Relaxed structures: R-3c NdAlO3(11-20) on Fd-3m Si(110)

1 cell of NdAlO3(11-20) on 2 of Si(110), with [1-10-1] along [001]; the film is strained by +3.3% and +2.2% in the plane and −1.7% along its normal. The learned potential PET-MAD placed the film on the substrate, for up to three pairs of terminations. DFT then relaxed up to 6 Å on each side of the interface, with the rest of the substrate held and the rest of the film rigid, and the same atoms of each slab alone.

The interface (14 Al, 4 H, 14 Nd, 42 O and 48 Si atoms), relaxed in r2SCAN+rVV10:
122
Lattice="0 5.431 0 -7.6806 0 0 0 0 56" pbc="T T F"
H -7.673 2.223 7.123
H -3.832 2.223 7.123
H -5.749 4.58 7.123
H -1.909 4.58 7.123
Si -5.753 0.02 8.338
Si -1.913 0.02 8.338
Si -7.672 1.355 8.339
Si -3.832 1.355 8.339
Si -7.675 2.723 10.239
Si -3.835 2.723 10.239
Si -5.754 4.077 10.237
Si -1.914 4.077 10.237
Si -5.758 0.004 12.152
Si -1.918 0.004 12.152
Si -7.677 1.359 12.151
Si -3.836 1.359 12.151
Si -3.84 2.716 14.066
Si 0 2.716 14.066
Si -5.76 4.073 14.066
Si -1.92 4.073 14.066
Si -5.76 0 15.986
Si -1.92 0 15.986
Si -3.84 1.358 15.986
Si 0 1.358 15.986
Si -3.84 2.716 17.906
Si 0 2.716 17.906
Si -5.76 4.073 17.906
Si -1.92 4.073 17.906
Si -5.76 0 19.826
Si -1.92 0 19.826
Si -3.84 1.358 19.826
Si 0 1.358 19.826
Si -3.84 2.716 21.746
Si 0 2.716 21.746
Si -5.76 4.073 21.746
Si -1.92 4.073 21.746
Si -5.76 0 23.666
Si -1.92 0 23.666
Si -3.84 1.358 23.666
Si 0 1.358 23.666
Si -3.832 2.705 25.602
Si -0.016 2.724 25.581
Si -5.753 4.06 25.575
Si -1.935 4.082 25.602
Si -5.764 0.014 27.457
Si -0.008 1.343 27.471
Si -3.844 1.366 27.555
Si -1.928 5.417 27.559
Si -4.009 2.825 29.425
Si -1.772 3.957 29.43
Si -5.856 4.24 29.438
Si -7.594 2.55 29.457
O -4.532 1.953 30.864
O -1.266 4.826 30.872
Nd -6.693 0.66 31.816
Nd -2.862 0.713 32.062
Al -4.819 3.357 32.118
Al -0.929 3.429 32.12
O -6.716 3.469 32.19
O -2.865 3.318 32.285
O -0.865 1.766 33.024
O -4.791 5.015 33.015
O -4.904 2.221 33.537
O -0.923 4.55 33.555
O -2.873 0.726 34.486
Al -4.797 0.701 34.621
Al -0.95 0.653 34.62
Nd -6.729 3.394 34.639
Nd -2.878 3.388 34.668
O -6.713 0.635 34.789
O -1.047 2.196 35.773
O -4.672 4.595 35.772
O -4.676 1.869 36.099
O -1.103 4.921 36.101
O -6.717 3.399 37.066
Nd -2.879 0.682 37.247
Nd -6.72 0.683 37.273
Al -4.797 3.396 37.26
Al -0.957 3.396 37.259
O -2.877 3.391 37.453
O -0.837 2.003 38.501
O -4.909 4.789 38.502
O -4.916 2.074 38.632
O -0.842 4.719 38.632
O -2.877 0.683 39.68
Al -4.797 0.681 39.873
Al -0.956 0.681 39.874
Nd -6.719 3.398 39.861
Nd -2.88 3.398 39.887
O -6.717 0.676 40.066
O -1.068 2.074 41.115
O -4.677 4.718 41.115
O -4.682 2.003 41.246
O -1.075 4.789 41.245
O -6.717 3.399 42.294
Nd -6.72 0.683 42.501
Nd -2.879 0.682 42.475
Al -4.797 3.396 42.488
Al -0.957 3.396 42.487
O -2.877 3.391 42.68
O -0.847 1.899 43.673
O -4.901 4.894 43.673
O -4.899 2.162 43.953
O -0.859 4.632 43.953
O -2.877 0.683 45.05
Al -4.808 0.679 45.148
Al -0.946 0.685 45.149
Nd -2.88 3.4 45.142
Nd -6.719 3.399 45.155
O -6.718 0.678 45.277
O -1.013 2.195 46.215
O -4.738 4.6 46.215
O -4.747 1.926 46.746
O -1.01 4.87 46.746
Al -0.979 3.178 47.722
Al -4.775 3.618 47.723
O -6.719 3.398 47.759
Nd -6.718 0.684 47.856
Nd -2.879 0.684 47.893
O -2.878 3.395 47.883
O -0.94 1.701 48.796
O -4.815 5.093 48.798

The strained slab of R-3c NdAlO3(11-20) alone (14 Al, 14 Nd and 42 O atoms), relaxed in r2SCAN+rVV10:
70
Lattice="0 5.431 0 -7.6806 0 0 0 0 32" pbc="T T F"
O -4.787 1.682 7.171
O -0.985 5.093 7.172
Nd -6.725 0.671 8.076
Nd -2.885 0.673 8.106
O -6.726 3.389 8.075
Al -4.835 3.165 8.21
O -2.885 3.384 8.223
Al -0.936 3.61 8.21
O -0.9 1.869 9.139
O -4.865 4.905 9.138
O -4.877 2.241 9.75
O -0.897 4.532 9.751
O -2.885 0.675 10.582
Nd -2.885 3.386 10.744
Al -4.791 0.674 10.751
Al -0.979 0.669 10.751
Nd -6.726 3.388 10.766
O -6.725 0.667 10.86
O -1.073 2.2 11.893
O -4.691 4.574 11.893
O -4.684 1.828 12.249
O -1.091 4.946 12.249
O -6.725 3.389 13.192
Nd -6.728 0.673 13.399
Nd -2.887 0.673 13.373
Al -4.805 3.387 13.386
Al -0.965 3.387 13.385
O -2.885 3.382 13.579
O -0.845 1.993 14.627
O -4.917 4.78 14.627
O -4.924 2.064 14.758
O -0.85 4.709 14.758
O -2.885 0.674 15.806
Al -4.805 0.671 15.999
Al -0.965 0.671 16
Nd -6.727 3.388 15.987
Nd -2.888 3.389 16.013
O -6.725 0.667 16.192
O -1.076 2.065 17.241
O -4.685 4.709 17.241
O -4.69 1.994 17.372
O -1.083 4.78 17.371
O -6.725 3.389 18.419
Nd -6.728 0.673 18.627
Nd -2.887 0.673 18.601
Al -4.805 3.387 18.614
Al -0.965 3.387 18.613
O -2.885 3.382 18.806
O -0.855 1.89 19.799
O -4.909 4.885 19.799
O -4.907 2.153 20.079
O -0.867 4.623 20.079
O -2.885 0.674 21.176
Al -4.816 0.67 21.274
Al -0.954 0.675 21.274
Nd -6.727 3.39 21.281
Nd -2.888 3.39 21.268
O -6.726 0.668 21.403
O -1.021 2.186 22.341
O -4.746 4.59 22.341
O -4.755 1.917 22.872
O -1.018 4.86 22.872
Al -0.987 3.169 23.848
Al -4.783 3.608 23.849
O -6.727 3.388 23.885
Nd -6.727 0.675 23.982
Nd -2.888 0.675 24.019
O -2.886 3.386 24.009
O -0.948 1.692 24.922
O -4.823 5.083 24.924
